Relaxed point defects in Ni2GaAs (P21/c)

Each is one defect in a periodic cell, named by the atoms that it adds and removes. Nearby atoms may have rearranged, and its site needn't be the most stable one. Unless it was free, the lattice is the bulk crystal's, which may come from another functional.

One Ni vacancy (As16Ga16Ni31), relaxed in r2SCAN:
63
Lattice="6.9933 -5.7476 5.3145 13.9866 0 10.629 -0.0483 0 10.6394" pbc="T T T"
Ni 2.538 -1.067 2.678
Ga 4.342 -0.598 4.283
As 0.921 -0.436 4.306
Ni 2.523 -1.78 5.347
Ni 6.274 -1.726 5.344
As 7.981 -2.41 6.901
Ga 4.33 -2.252 6.933
Ni 7.756 -4.612 7.927
Ni 2.505 -1.076 8.006
Ni 6.235 -1.141 8.003
Ni 9.528 -1.091 8.014
Ga 9.641 -3.469 9.001
As 6.05 -3.311 8.971
Ga 4.315 -0.61 9.598
Ga 11.33 -0.61 9.599
As 0.905 -0.44 9.626
As 7.912 -0.444 9.624
Ni 7.736 -4.004 10.604
Ni 11.422 -3.937 10.616
Ni 2.499 -1.788 10.663
Ni 6.206 -1.765 10.68
Ni 9.517 -1.784 10.661
Ni 13.217 -1.747 10.666
As 13.011 -5.296 11.656
Ga 9.63 -5.135 11.685
As 7.92 -2.437 12.282
As 14.945 -2.442 12.267
Ga 4.295 -2.286 12.252
Ga 11.304 -2.263 12.275
Ni 7.76 -4.591 13.289
Ni 11.407 -4.639 13.288
Ni 14.741 -4.622 13.257
Ni 6.202 -1.14 13.347
Ni 9.495 -1.075 13.312
Ni 13.233 -1.134 13.319
Ga 16.634 -3.469 14.33
As 6.012 -3.311 14.318
As 13.027 -3.307 14.297
Ga 9.625 -3.323 14.513
Ga 11.259 -0.635 14.9
As 7.985 -0.449 14.962
Ni 7.687 -4.024 15.928
Ni 11.486 -4.005 15.915
Ni 14.706 -4.003 15.92
Ni 18.443 -3.946 15.921
Ni 13.133 -1.736 15.989
As 13.034 -5.341 16.992
As 20.011 -5.318 16.97
Ga 9.617 -5.12 16.965
Ga 16.624 -5.13 16.969
Ga 11.218 -2.26 17.508
As 14.895 -2.433 17.585
Ni 11.396 -4.663 18.575
Ni 18.417 -4.66 18.588
Ni 14.722 -4.631 18.583
Ni 13.191 -1.14 18.649
Ga 16.608 -3.464 19.637
As 12.993 -3.322 19.626
Ni 14.693 -4.002 21.227
Ni 18.407 -4.004 21.232
As 20.022 -5.305 22.306
Ga 16.582 -5.144 22.323
Ni 18.398 -4.669 23.905

One Ga vacancy (As16Ga15Ni32), relaxed in r2SCAN:
63
Lattice="6.9933 -5.7476 5.3145 13.9866 0 10.629 -0.0483 0 10.6394" pbc="T T T"
Ni 2.54 -1.037 2.636
Ga 4.305 -0.604 4.265
As 0.967 -0.424 4.28
Ni 2.516 -1.794 5.375
Ni 6.21 -1.734 5.352
As 7.957 -2.488 6.936
Ga 4.324 -2.266 6.951
Ni 7.655 -4.601 7.96
Ni 2.501 -1.097 8.022
Ni 6.235 -1.133 8.01
Ni 9.52 -1.094 7.982
Ga 9.633 -3.563 8.949
As 6.003 -3.296 8.999
Ga 4.274 -0.565 9.649
Ga 11.319 -0.612 9.577
As 7.939 -0.432 9.605
As 0.959 -0.405 9.688
Ni 7.732 -4 10.604
Ni 11.423 -3.953 10.613
Ni 2.499 -1.852 10.612
Ni 9.512 -1.831 10.621
Ni 6.232 -1.741 10.664
Ni 13.216 -1.743 10.663
As 13.017 -5.312 11.65
Ga 9.622 -5.15 11.687
As 14.962 -2.411 12.248
Ga 4.281 -2.207 12.222
As 7.926 -2.443 12.282
Ga 11.304 -2.261 12.254
Ni 14.75 -4.605 13.242
Ni 11.423 -4.657 13.275
Ni 7.712 -4.626 13.268
Ni 6.2 -1.13 13.322
Ni 9.499 -1.07 13.317
Ni 13.228 -1.125 13.312
Ga 16.635 -3.435 14.31
As 5.984 -3.295 14.297
As 13.039 -3.295 14.289
Ga 9.604 -3.513 14.379
Ga 11.316 -0.621 14.917
As 7.897 -0.443 14.946
Ni 7.644 -3.987 15.87
Ni 14.71 -4.005 15.909
Ni 18.433 -3.952 15.915
Ni 11.467 -3.923 15.868
Ni 9.503 -1.798 15.98
Ni 13.238 -1.727 15.98
As 12.956 -5.311 16.949
As 20.041 -5.308 16.941
Ga 16.618 -5.146 16.971
As 14.899 -2.45 17.603
Ga 11.293 -2.316 17.579
Ni 11.453 -4.669 18.598
Ni 18.437 -4.684 18.571
Ni 14.687 -4.634 18.566
Ni 13.218 -1.121 18.669
Ga 16.607 -3.526 19.626
As 12.994 -3.306 19.635
Ni 14.686 -4.011 21.237
Ni 18.412 -3.955 21.25
As 20.004 -5.317 22.285
Ga 16.599 -5.147 22.296
Ni 18.391 -4.654 23.894
